Relaxed surfaces of CsPt2P2 (I4/mmm)

Miller indices refer to the conventional cell with roughly a = 4.0 Å, c = 14.4 Å. A slab's termination, or an adsorbate's site, needn't be the most stable one. Unless it was free, the lattice is the bulk crystal's, which may come from another functional.

A (001) slab (4 Cs, 8 P and 8 Pt atoms), relaxed in r2SCAN with the first 6 atoms held:
20
Lattice="6.0198 0 0 0 6.0198 0 0 0 29.9591" pbc="T T F"
P 0 0 12.666
P 3.01 3.01 12.666
Cs 3.01 0 14.98
Cs 0 3.01 14.98
P 0 0 17.293
P 3.01 3.01 17.293
Cs 0 0 8.512
P 3.01 0 10.498
P 0 3.01 10.498
Pt 1.507 1.507 11.583
Pt 4.513 1.507 11.583
Pt 1.507 4.513 11.583
Pt 4.513 4.513 11.583
Pt 1.503 1.503 18.376
Pt 4.517 1.503 18.376
Pt 1.503 4.517 18.376
Pt 4.517 4.517 18.376
P 3.01 0 19.461
P 0 3.01 19.461
Cs 3.01 3.01 21.447
